Relaxed structures from a DFT study of the etch step *AlH + *H → AlH2(g) (the Al is an adatom, and takes H from the terrace) on Al(111) with 3.6 H per nm² on its terrace

They can include metastable forms and reference structures, such as a clean host or a free molecule. Learned potentials proposed many of the starting structures, and made any amorphous part.

A slab (Al65H5), relaxed in r2SCAN+rVV10 with the first 32 atoms held:
70
Lattice="11.281 0 0 -5.6405 9.7696 0 0 0 22.5" pbc="T T F"
Al 0 1.628 6
Al 2.82 1.628 6
Al 5.641 1.628 6
Al 8.461 1.628 6
Al -1.41 4.071 6
Al 1.41 4.071 6
Al 4.23 4.071 6
Al 7.051 4.071 6
Al -2.82 6.513 6
Al 0 6.513 6
Al 2.82 6.513 6
Al 5.641 6.513 6
Al -4.23 8.956 6
Al -1.41 8.956 6
Al 1.41 8.956 6
Al 4.23 8.956 6
Al 1.41 0.814 8.303
Al 4.23 0.814 8.303
Al 7.051 0.814 8.303
Al 9.871 0.814 8.303
Al 0 3.257 8.303
Al 2.82 3.257 8.303
Al 5.64 3.257 8.303
Al 8.461 3.257 8.303
Al -1.41 5.699 8.303
Al 1.41 5.699 8.303
Al 4.23 5.699 8.303
Al 7.051 5.699 8.303
Al -2.82 8.141 8.303
Al 0 8.141 8.303
Al 2.82 8.141 8.303
Al 5.641 8.141 8.303
Al 5.637 0.007 10.547
Al -1.39 7.329 10.534
Al 4.239 7.337 10.55
Al 2.825 9.768 10.524
Al 2.825 0.002 10.577
Al 1.387 2.43 10.572
Al 4.24 2.473 10.622
Al 7.048 2.473 10.618
Al 9.857 2.462 10.564
Al -0.002 4.898 10.584
Al 2.828 4.876 10.603
Al 8.424 4.883 10.623
Al 1.404 7.318 10.58
Al 7.047 7.311 10.579
Al -5.631 9.758 10.578
Al 5.624 4.863 10.7
Al 8.508 1.501 12.768
Al -2.718 6.624 12.77
Al -1.355 9 12.849
Al 1.419 8.971 12.841
Al -0.033 1.601 12.877
Al 2.818 1.59 12.861
Al 5.692 1.621 12.895
Al 1.293 3.988 12.877
Al -1.477 4.085 12.912
Al 5.665 6.525 12.919
Al 2.862 6.615 12.858
Al -4.219 8.949 12.891
Al 4.278 8.938 12.861
Al 4.061 4.097 13.025
Al 7.059 4.088 13.037
Al -0.006 6.544 12.998
H 6.142 2.911 14.004
H 8.499 3.857 14.093
H 6.553 5.499 14.059
H 4.21 4.138 14.633
H 0.153 6.449 14.752
Al 1.662 5.574 14.986

A slab (Al65H5), relaxed in r2SCAN+rVV10 with the first 32 atoms held:
70
Lattice="11.281 0 0 -5.6405 9.7696 0 0 0 22.5" pbc="T T F"
Al 0 1.628 6
Al 2.82 1.628 6
Al 5.641 1.628 6
Al 8.461 1.628 6
Al -1.41 4.071 6
Al 1.41 4.071 6
Al 4.23 4.071 6
Al 7.051 4.071 6
Al -2.82 6.513 6
Al 0 6.513 6
Al 2.82 6.513 6
Al 5.641 6.513 6
Al -4.23 8.956 6
Al -1.41 8.956 6
Al 1.41 8.956 6
Al 4.23 8.956 6
Al 1.41 0.814 8.303
Al 4.23 0.814 8.303
Al 7.051 0.814 8.303
Al 9.871 0.814 8.303
Al 0 3.257 8.303
Al 2.82 3.257 8.303
Al 5.64 3.257 8.303
Al 8.461 3.257 8.303
Al -1.41 5.699 8.303
Al 1.41 5.699 8.303
Al 4.23 5.699 8.303
Al 7.051 5.699 8.303
Al -2.82 8.141 8.303
Al 0 8.141 8.303
Al 2.82 8.141 8.303
Al 5.641 8.141 8.303
Al 8.434 0.012 10.585
Al -1.39 2.449 10.588
Al 1.402 2.429 10.616
Al 7.053 2.44 10.58
Al 4.214 2.47 10.559
Al -2.82 4.895 10.552
Al 0.016 4.862 10.567
Al 2.832 4.895 10.592
Al 5.625 4.909 10.581
Al -1.391 7.342 10.576
Al 1.41 7.343 10.568
Al 4.245 7.338 10.606
Al 5.645 9.748 10.575
Al -2.824 9.763 10.584
Al -4.225 7.351 10.655
Al -0.004 9.764 10.679
Al 5.594 1.718 12.833
Al 0.02 6.393 12.783
Al 4.132 9.041 12.83
Al 0.007 1.529 12.898
Al 2.817 1.581 12.88
Al 8.469 1.687 12.859
Al 1.421 3.999 12.902
Al -1.443 4.055 12.876
Al 7.061 4.128 12.857
Al -2.723 6.511 12.859
Al 2.868 6.627 12.927
Al 4.293 4.095 12.976
Al 5.712 6.574 12.971
Al -4.199 8.937 13.002
Al 1.351 8.932 12.988
Al -1.4 8.962 12.985
H 7.02 0.94 13.784
H -0.071 3.143 13.81
H 6.269 7.825 14.161
H -0.036 8.871 14.15
H 4.191 4.12 14.761
Al 2.708 4.989 14.998

A slab (Al65H5), relaxed in r2SCAN+rVV10 with the first 32 atoms held:
70
Lattice="11.281 0 0 -5.6405 9.7696 0 0 0 22.5" pbc="T T F"
Al 0 1.628 6
Al 2.82 1.628 6
Al 5.641 1.628 6
Al 8.461 1.628 6
Al -1.41 4.071 6
Al 1.41 4.071 6
Al 4.23 4.071 6
Al 7.051 4.071 6
Al -2.82 6.513 6
Al 0 6.513 6
Al 2.82 6.513 6
Al 5.641 6.513 6
Al -4.23 8.956 6
Al -1.41 8.956 6
Al 1.41 8.956 6
Al 4.23 8.956 6
Al 1.41 0.814 8.303
Al 4.23 0.814 8.303
Al 7.051 0.814 8.303
Al 9.871 0.814 8.303
Al 0 3.257 8.303
Al 2.82 3.257 8.303
Al 5.64 3.257 8.303
Al 8.461 3.257 8.303
Al -1.41 5.699 8.303
Al 1.41 5.699 8.303
Al 4.23 5.699 8.303
Al 7.051 5.699 8.303
Al -2.82 8.141 8.303
Al 0 8.141 8.303
Al 2.82 8.141 8.303
Al 5.641 8.141 8.303
Al -1.395 2.419 10.545
Al 7.055 2.44 10.525
Al -4.217 7.317 10.545
Al 2.826 0.002 10.635
Al 5.628 0.004 10.569
Al 1.424 2.408 10.61
Al 4.222 2.431 10.624
Al 2.833 4.85 10.638
Al 0.005 4.875 10.578
Al 5.642 4.873 10.56
Al 8.468 4.868 10.557
Al -1.382 7.302 10.566
Al 1.416 7.321 10.617
Al 4.237 7.322 10.581
Al 2.854 9.759 10.575
Al 0.005 0.004 10.666
Al 5.757 1.679 12.783
Al 8.417 1.695 12.787
Al -4.191 8.839 12.839
Al 1.281 4.028 12.857
Al 4.282 4.046 12.948
Al -1.463 4.05 12.857
Al 7.038 4.109 12.866
Al -2.802 6.483 12.854
Al 2.898 6.542 12.94
Al 5.669 6.499 12.882
Al -1.394 8.946 12.889
Al 1.444 9.001 12.884
Al -0.042 1.623 12.956
Al 2.869 1.655 12.997
Al -0.028 6.546 13.012
Al 4.278 8.97 12.951
H 1.478 0.701 13.77
H 3.904 0.562 13.983
H 10.453 0.478 14.115
H 3.431 2.973 14.097
H 0.124 6.47 14.788
Al 1.578 5.544 15.005

A slab (Al64H3), relaxed in r2SCAN+rVV10 with the first 32 atoms held:
67
Lattice="11.281 0 0 -5.6405 9.7696 0 0 0 22.5" pbc="T T F"
Al 0 1.628 6
Al 2.82 1.628 6
Al 5.641 1.628 6
Al 8.461 1.628 6
Al -1.41 4.071 6
Al 1.41 4.071 6
Al 4.23 4.071 6
Al 7.051 4.071 6
Al -2.82 6.513 6
Al 0 6.513 6
Al 2.82 6.513 6
Al 5.641 6.513 6
Al -4.23 8.956 6
Al -1.41 8.956 6
Al 1.41 8.956 6
Al 4.23 8.956 6
Al 1.41 0.814 8.303
Al 4.23 0.814 8.303
Al 7.051 0.814 8.303
Al 9.871 0.814 8.303
Al 0 3.257 8.303
Al 2.82 3.257 8.303
Al 5.64 3.257 8.303
Al 8.461 3.257 8.303
Al -1.41 5.699 8.303
Al 1.41 5.699 8.303
Al 4.23 5.699 8.303
Al 7.051 5.699 8.303
Al -2.82 8.141 8.303
Al 0 8.141 8.303
Al 2.82 8.141 8.303
Al 5.641 8.141 8.303
Al 2.831 0.007 10.623
Al 5.636 0.007 10.615
Al 8.485 0.003 10.607
Al 1.402 2.436 10.591
Al 4.243 2.439 10.589
Al 7.052 2.443 10.554
Al 9.877 2.427 10.58
Al 0.005 4.875 10.597
Al 2.824 4.878 10.592
Al 5.643 4.877 10.585
Al 8.467 4.872 10.584
Al -4.219 7.31 10.561
Al -1.395 7.31 10.57
Al 1.421 7.335 10.602
Al 4.234 7.328 10.585
Al 0.012 0.008 10.662
Al 8.368 1.705 12.836
Al 2.815 1.717 12.884
Al 5.657 1.685 12.889
Al -1.417 4.062 12.913
Al 1.405 4.085 12.912
Al 4.234 4.096 12.902
Al 7.036 4.113 12.899
Al -2.799 6.468 12.897
Al 0.018 6.498 12.917
Al 2.832 6.525 12.923
Al 5.645 6.516 12.909
Al -4.167 8.86 12.857
Al -1.388 8.889 12.887
Al 1.433 8.988 12.927
Al -0.042 1.677 12.956
Al 4.27 8.955 12.958
H 1.495 0.767 13.765
H 4.16 0.827 13.797
H 10.403 0.54 14.067

A slab (Al64H3), relaxed in r2SCAN+rVV10 with the first 32 atoms held:
67
Lattice="11.281 0 0 -5.6405 9.7696 0 0 0 22.5" pbc="T T F"
Al 0 1.628 6
Al 2.82 1.628 6
Al 5.641 1.628 6
Al 8.461 1.628 6
Al -1.41 4.071 6
Al 1.41 4.071 6
Al 4.23 4.071 6
Al 7.051 4.071 6
Al -2.82 6.513 6
Al 0 6.513 6
Al 2.82 6.513 6
Al 5.641 6.513 6
Al -4.23 8.956 6
Al -1.41 8.956 6
Al 1.41 8.956 6
Al 4.23 8.956 6
Al 1.41 0.814 8.303
Al 4.23 0.814 8.303
Al 7.051 0.814 8.303
Al 9.871 0.814 8.303
Al 0 3.257 8.303
Al 2.82 3.257 8.303
Al 5.64 3.257 8.303
Al 8.461 3.257 8.303
Al -1.41 5.699 8.303
Al 1.41 5.699 8.303
Al 4.23 5.699 8.303
Al 7.051 5.699 8.303
Al -2.82 8.141 8.303
Al 0 8.141 8.303
Al 2.82 8.141 8.303
Al 5.641 8.141 8.303
Al 2.825 0 10.575
Al 5.638 0.002 10.578
Al 1.412 2.442 10.567
Al 7.056 2.449 10.588
Al 4.234 2.476 10.607
Al 9.862 2.45 10.587
Al -2.816 4.88 10.599
Al 0.007 4.894 10.563
Al 2.85 4.865 10.599
Al 5.61 4.876 10.581
Al -4.224 7.323 10.57
Al -1.41 7.323 10.58
Al 1.402 7.326 10.565
Al 4.232 7.358 10.586
Al 2.843 9.748 10.582
Al 5.611 9.756 10.601
Al 8.461 1.581 12.848
Al 2.811 6.521 12.837
Al 5.644 6.529 12.838
Al -0.008 1.641 12.855
Al 2.816 1.627 12.864
Al 5.652 1.628 12.862
Al -1.357 4.109 12.879
Al 1.41 4.072 12.858
Al 7.012 4.1 12.851
Al -2.808 6.508 12.883
Al 0.005 6.525 12.888
Al -1.408 8.948 12.887
Al 1.395 8.945 12.856
Al -4.221 8.951 12.864
Al 4.22 4.071 13.224
Al 4.236 8.952 13.224
H 8.474 3.257 13.755
H 4.212 4.089 14.84
H 4.183 8.955 14.839

A slab (Al64H3), relaxed in r2SCAN+rVV10 with the first 32 atoms held:
67
Lattice="11.281 0 0 -5.6405 9.7696 0 0 0 22.5" pbc="T T F"
Al 0 1.628 6
Al 2.82 1.628 6
Al 5.641 1.628 6
Al 8.461 1.628 6
Al -1.41 4.071 6
Al 1.41 4.071 6
Al 4.23 4.071 6
Al 7.051 4.071 6
Al -2.82 6.513 6
Al 0 6.513 6
Al 2.82 6.513 6
Al 5.641 6.513 6
Al -4.23 8.956 6
Al -1.41 8.956 6
Al 1.41 8.956 6
Al 4.23 8.956 6
Al 1.41 0.814 8.303
Al 4.23 0.814 8.303
Al 7.051 0.814 8.303
Al 9.871 0.814 8.303
Al 0 3.257 8.303
Al 2.82 3.257 8.303
Al 5.64 3.257 8.303
Al 8.461 3.257 8.303
Al -1.41 5.699 8.303
Al 1.41 5.699 8.303
Al 4.23 5.699 8.303
Al 7.051 5.699 8.303
Al -2.82 8.141 8.303
Al 0 8.141 8.303
Al 2.82 8.141 8.303
Al 5.641 8.141 8.303
Al 2.808 0.008 10.601
Al 5.636 0.009 10.583
Al 8.466 0.001 10.577
Al 1.413 2.442 10.586
Al 7.05 2.448 10.567
Al -1.421 2.482 10.569
Al 4.239 2.451 10.563
Al -2.793 4.882 10.607
Al -0.027 4.883 10.611
Al 2.825 4.894 10.587
Al 5.639 4.887 10.557
Al -1.418 7.342 10.58
Al 1.423 7.337 10.589
Al 4.247 7.35 10.6
Al 7.037 7.338 10.58
Al -5.633 9.767 10.651
Al -0.046 1.715 12.828
Al 5.639 6.387 12.833
Al 5.656 1.621 12.887
Al 8.462 1.627 12.869
Al 2.877 1.652 12.882
Al 4.236 4.04 12.886
Al 7.062 4.029 12.861
Al 1.435 4.088 12.867
Al -2.835 6.525 12.878
Al 0.008 6.543 12.878
Al 2.859 6.534 12.912
Al -4.214 8.911 12.943
Al -1.413 8.971 12.897
Al 1.417 8.97 12.901
Al 4.238 8.985 12.936
Al -1.422 4.107 13.264
H 1.395 0.867 13.743
H 5.655 8.672 14.031
H -1.365 4.136 14.879

A slab (Al64H3), relaxed in r2SCAN+rVV10 with the first 32 atoms held:
67
Lattice="11.281 0 0 -5.6405 9.7696 0 0 0 22.5" pbc="T T F"
Al 0 1.628 6
Al 2.82 1.628 6
Al 5.641 1.628 6
Al 8.461 1.628 6
Al -1.41 4.071 6
Al 1.41 4.071 6
Al 4.23 4.071 6
Al 7.051 4.071 6
Al -2.82 6.513 6
Al 0 6.513 6
Al 2.82 6.513 6
Al 5.641 6.513 6
Al -4.23 8.956 6
Al -1.41 8.956 6
Al 1.41 8.956 6
Al 4.23 8.956 6
Al 1.41 0.814 8.303
Al 4.23 0.814 8.303
Al 7.051 0.814 8.303
Al 9.871 0.814 8.303
Al 0 3.257 8.303
Al 2.82 3.257 8.303
Al 5.64 3.257 8.303
Al 8.461 3.257 8.303
Al -1.41 5.699 8.303
Al 1.41 5.699 8.303
Al 4.23 5.699 8.303
Al 7.051 5.699 8.303
Al -2.82 8.141 8.303
Al 0 8.141 8.303
Al 2.82 8.141 8.303
Al 5.641 8.141 8.303
Al -1.411 2.443 10.568
Al 4.231 2.443 10.569
Al 7.051 2.443 10.558
Al 1.41 2.47 10.602
Al 0.025 4.87 10.607
Al 2.796 4.87 10.606
Al 5.653 4.898 10.605
Al 8.448 4.898 10.605
Al -1.413 7.326 10.563
Al 1.41 7.348 10.587
Al 4.234 7.326 10.563
Al 7.051 7.312 10.607
Al -5.636 9.764 10.579
Al -2.824 9.764 10.579
Al 0.024 9.755 10.597
Al 2.796 9.754 10.599
Al 0.003 6.526 12.848
Al 2.818 6.525 12.848
Al -0.005 1.62 12.865
Al 2.824 1.62 12.865
Al 5.64 1.625 12.858
Al 8.463 1.626 12.858
Al 7.05 4.023 12.893
Al -1.428 4.074 12.864
Al 4.248 4.073 12.864
Al -2.784 6.539 12.9
Al 5.604 6.539 12.9
Al -4.23 8.941 12.886
Al -1.409 8.961 12.865
Al 4.231 8.961 12.864
Al 1.411 4.07 13.22
Al 1.409 8.961 13.244
H 7.05 5.698 13.821
H 1.399 4.032 14.836
H 1.422 8.98 14.859

A slab (Al64H3), relaxed in r2SCAN+rVV10 with the first 32 atoms held:
67
Lattice="11.281 0 0 -5.6405 9.7696 0 0 0 22.5" pbc="T T F"
Al 0 1.628 6
Al 2.82 1.628 6
Al 5.641 1.628 6
Al 8.461 1.628 6
Al -1.41 4.071 6
Al 1.41 4.071 6
Al 4.23 4.071 6
Al 7.051 4.071 6
Al -2.82 6.513 6
Al 0 6.513 6
Al 2.82 6.513 6
Al 5.641 6.513 6
Al -4.23 8.956 6
Al -1.41 8.956 6
Al 1.41 8.956 6
Al 4.23 8.956 6
Al 1.41 0.814 8.303
Al 4.23 0.814 8.303
Al 7.051 0.814 8.303
Al 9.871 0.814 8.303
Al 0 3.257 8.303
Al 2.82 3.257 8.303
Al 5.64 3.257 8.303
Al 8.461 3.257 8.303
Al -1.41 5.699 8.303
Al 1.41 5.699 8.303
Al 4.23 5.699 8.303
Al 7.051 5.699 8.303
Al -2.82 8.141 8.303
Al 0 8.141 8.303
Al 2.82 8.141 8.303
Al 5.641 8.141 8.303
Al 5.638 0.005 10.559
Al 8.46 0.03 10.586
Al 1.416 2.442 10.559
Al 4.231 2.442 10.568
Al 7.077 2.427 10.595
Al 9.841 2.424 10.596
Al 0.005 4.882 10.556
Al 2.82 4.915 10.594
Al 5.637 4.88 10.559
Al 8.456 4.882 10.555
Al -1.41 7.333 10.555
Al 1.442 7.31 10.597
Al 4.205 7.311 10.585
Al -4.23 7.362 10.596
Al -5.613 9.755 10.586
Al -2.846 9.754 10.595
Al 0.013 1.637 12.83
Al 2.825 1.633 12.848
Al 5.633 1.631 12.849
Al -1.411 4.082 12.841
Al 1.407 4.068 12.846
Al 4.232 4.064 12.849
Al 7.05 4.075 12.846
Al -2.811 6.509 12.841
Al -0.01 6.507 12.84
Al 5.641 6.497 12.83
Al -1.406 8.954 12.847
Al 1.396 8.963 12.83
Al 4.23 8.955 12.815
Al 8.457 1.635 13.185
Al 2.817 6.506 13.187
Al -4.224 8.956 13.185
H 8.47 1.639 14.801
H 2.795 6.524 14.803
H -4.224 8.946 14.801

A slab (Al64H3), relaxed in r2SCAN+rVV10 with the first 32 atoms held:
67
Lattice="11.281 0 0 -5.6405 9.7696 0 0 0 22.5" pbc="T T F"
Al 0 1.628 6
Al 2.82 1.628 6
Al 5.641 1.628 6
Al 8.461 1.628 6
Al -1.41 4.071 6
Al 1.41 4.071 6
Al 4.23 4.071 6
Al 7.051 4.071 6
Al -2.82 6.513 6
Al 0 6.513 6
Al 2.82 6.513 6
Al 5.641 6.513 6
Al -4.23 8.956 6
Al -1.41 8.956 6
Al 1.41 8.956 6
Al 4.23 8.956 6
Al 1.41 0.814 8.303
Al 4.23 0.814 8.303
Al 7.051 0.814 8.303
Al 9.871 0.814 8.303
Al 0 3.257 8.303
Al 2.82 3.257 8.303
Al 5.64 3.257 8.303
Al 8.461 3.257 8.303
Al -1.41 5.699 8.303
Al 1.41 5.699 8.303
Al 4.23 5.699 8.303
Al 7.051 5.699 8.303
Al -2.82 8.141 8.303
Al 0 8.141 8.303
Al 2.82 8.141 8.303
Al 5.641 8.141 8.303
Al 2.815 0.002 10.572
Al 8.466 -0.001 10.575
Al -1.4 2.448 10.594
Al 1.404 2.444 10.599
Al 4.228 2.437 10.577
Al 7.057 2.471 10.613
Al 0.003 4.869 10.592
Al 2.823 4.893 10.572
Al 5.667 4.868 10.603
Al 8.435 4.876 10.583
Al -4.225 7.331 10.571
Al -1.392 7.326 10.611
Al 1.402 7.329 10.613
Al 4.223 7.327 10.581
Al 0.004 9.754 10.608
Al 5.641 9.761 10.57
Al -0.002 1.573 12.886
Al 2.793 1.639 12.892
Al 5.628 1.621 12.878
Al 8.478 1.632 12.873
Al -1.458 4.082 12.867
Al 1.453 4.093 12.888
Al 4.224 4.073 12.873
Al -2.819 6.529 12.866
Al 0.006 6.458 12.889
Al 2.824 6.532 12.896
Al 5.644 6.521 12.869
Al 4.243 8.948 12.899
Al -4.242 8.951 12.899
Al -1.465 8.987 12.901
Al 1.459 8.982 12.902
Al 7.039 4.067 13.267
H -0.005 3.237 13.788
H -0.003 8.133 13.798
H 6.991 4.141 14.881

A slab (Al65H5), relaxed in r2SCAN+rVV10 with the first 32 atoms held:
70
Lattice="11.281 0 0 -5.6405 9.7696 0 0 0 22.5" pbc="T T F"
Al 0 1.628 6
Al 2.82 1.628 6
Al 5.641 1.628 6
Al 8.461 1.628 6
Al -1.41 4.071 6
Al 1.41 4.071 6
Al 4.23 4.071 6
Al 7.051 4.071 6
Al -2.82 6.513 6
Al 0 6.513 6
Al 2.82 6.513 6
Al 5.641 6.513 6
Al -4.23 8.956 6
Al -1.41 8.956 6
Al 1.41 8.956 6
Al 4.23 8.956 6
Al 1.41 0.814 8.303
Al 4.23 0.814 8.303
Al 7.051 0.814 8.303
Al 9.871 0.814 8.303
Al 0 3.257 8.303
Al 2.82 3.257 8.303
Al 5.64 3.257 8.303
Al 8.461 3.257 8.303
Al -1.41 5.699 8.303
Al 1.41 5.699 8.303
Al 4.23 5.699 8.303
Al 7.051 5.699 8.303
Al -2.82 8.141 8.303
Al 0 8.141 8.303
Al 2.82 8.141 8.303
Al 5.641 8.141 8.303
Al 8.448 0.004 10.535
Al 4.232 2.45 10.534
Al -2.811 4.876 10.54
Al -1.404 2.444 10.564
Al 1.401 2.416 10.592
Al 7.054 2.446 10.56
Al 2.813 4.91 10.627
Al 5.645 4.886 10.56
Al -1.428 7.35 10.595
Al 1.401 7.308 10.63
Al 4.235 7.321 10.585
Al -4.228 7.352 10.639
Al -5.626 9.75 10.648
Al -2.846 9.761 10.639
Al -0.007 9.766 10.555
Al 0.009 4.873 10.653
Al 2.942 1.71 12.794
Al -2.809 6.362 12.804
Al 4.068 8.998 12.793
Al -0.043 1.566 12.95
Al 5.666 1.641 12.858
Al 8.435 1.644 12.87
Al -1.404 3.998 12.902
Al 7.054 4.038 12.87
Al 4.287 4.105 12.863
Al 5.69 6.502 12.919
Al -1.45 9.013 12.933
Al 1.333 8.985 12.862
Al 1.415 3.967 12.963
Al 2.869 6.536 13.028
Al -0.089 6.57 12.956
Al -4.24 8.961 13.049
H 6.028 7.868 14.031
H 0.915 0.583 14.081
H -2.795 8.617 14.052
H 2.71 6.481 14.794
Al 1.242 5.604 14.994
H 0.971 5.451 16.548

A slab (Al65H5), relaxed in r2SCAN+rVV10 with the first 32 atoms held:
70
Lattice="11.281 0 0 -5.6405 9.7696 0 0 0 22.5" pbc="T T F"
Al 0 1.628 6
Al 2.82 1.628 6
Al 5.641 1.628 6
Al 8.461 1.628 6
Al -1.41 4.071 6
Al 1.41 4.071 6
Al 4.23 4.071 6
Al 7.051 4.071 6
Al -2.82 6.513 6
Al 0 6.513 6
Al 2.82 6.513 6
Al 5.641 6.513 6
Al -4.23 8.956 6
Al -1.41 8.956 6
Al 1.41 8.956 6
Al 4.23 8.956 6
Al 1.41 0.814 8.303
Al 4.23 0.814 8.303
Al 7.051 0.814 8.303
Al 9.871 0.814 8.303
Al 0 3.257 8.303
Al 2.82 3.257 8.303
Al 5.64 3.257 8.303
Al 8.461 3.257 8.303
Al -1.41 5.699 8.303
Al 1.41 5.699 8.303
Al 4.23 5.699 8.303
Al 7.051 5.699 8.303
Al -2.82 8.141 8.303
Al 0 8.141 8.303
Al 2.82 8.141 8.303
Al 5.641 8.141 8.303
Al 1.409 7.328 10.538
Al -0.002 0.002 10.582
Al 7.059 2.433 10.568
Al -1.418 2.455 10.592
Al 4.208 2.453 10.626
Al -0.022 4.895 10.577
Al 2.819 4.867 10.618
Al 5.617 4.885 10.572
Al -1.42 7.308 10.585
Al 4.221 7.334 10.551
Al 7.05 7.306 10.599
Al -2.823 9.748 10.597
Al -0.008 9.766 10.573
Al 2.824 9.76 10.553
Al 1.398 2.445 10.655
Al 8.453 4.887 10.67
Al 6.948 4.011 12.834
Al 0.109 6.612 12.814
Al -0.032 1.627 12.921
Al 5.638 1.586 12.869
Al 8.466 1.56 12.865
Al -1.41 4.091 12.933
Al 1.325 4.148 12.947
Al -2.805 6.526 12.943
Al 5.575 6.55 12.862
Al 2.838 6.551 12.858
Al -4.256 8.916 12.903
Al -1.39 8.91 12.904
Al 1.441 8.976 12.864
Al 4.231 8.963 12.88
Al 2.81 1.517 12.969
Al 4.219 4.095 13.029
H 8.372 3.28 13.768
H 7.044 5.636 13.763
H -1.861 5.441 14.023
H 4.108 3.986 14.807
Al 2.617 3.15 14.999
H 2.3 3.037 16.547

A slab (Al65H5), relaxed in r2SCAN+rVV10 with the first 32 atoms held:
70
Lattice="11.281 0 0 -5.6405 9.7696 0 0 0 22.5" pbc="T T F"
Al 0 1.628 6
Al 2.82 1.628 6
Al 5.641 1.628 6
Al 8.461 1.628 6
Al -1.41 4.071 6
Al 1.41 4.071 6
Al 4.23 4.071 6
Al 7.051 4.071 6
Al -2.82 6.513 6
Al 0 6.513 6
Al 2.82 6.513 6
Al 5.641 6.513 6
Al -4.23 8.956 6
Al -1.41 8.956 6
Al 1.41 8.956 6
Al 4.23 8.956 6
Al 1.41 0.814 8.303
Al 4.23 0.814 8.303
Al 7.051 0.814 8.303
Al 9.871 0.814 8.303
Al 0 3.257 8.303
Al 2.82 3.257 8.303
Al 5.64 3.257 8.303
Al 8.461 3.257 8.303
Al -1.41 5.699 8.303
Al 1.41 5.699 8.303
Al 4.23 5.699 8.303
Al 7.051 5.699 8.303
Al -2.82 8.141 8.303
Al 0 8.141 8.303
Al 2.82 8.141 8.303
Al 5.641 8.141 8.303
Al 7.051 2.437 10.547
Al 2.823 0.008 10.579
Al 5.649 0.003 10.558
Al 8.45 0.003 10.557
Al 11.275 0.008 10.58
Al -1.418 2.455 10.576
Al 1.409 2.475 10.575
Al 4.237 2.453 10.574
Al -2.83 4.915 10.566
Al 0.01 4.908 10.638
Al 2.811 4.904 10.631
Al 5.652 4.914 10.565
Al -1.43 7.345 10.606
Al 1.407 7.335 10.646
Al 4.252 7.345 10.6
Al -4.231 7.345 10.682
Al 7.052 3.94 12.796
Al 5.65 1.607 12.878
Al 8.454 1.61 12.879
Al -0.03 1.673 12.871
Al 2.849 1.671 12.87
Al -1.453 4.081 12.893
Al 4.278 4.076 12.891
Al -2.851 6.494 12.939
Al 5.673 6.493 12.941
Al 2.921 6.569 12.94
Al -1.375 9.02 12.886
Al 1.41 8.978 12.903
Al 4.189 9.021 12.884
Al -4.235 9.103 12.861
Al 1.415 4.05 13.047
Al -0.095 6.574 12.968
H -2.891 8.259 13.78
H 5.702 8.255 13.783
H 7.053 6.296 14.072
H 1.407 4.218 14.818
Al 1.434 5.927 14.996
H 1.516 6.274 16.54
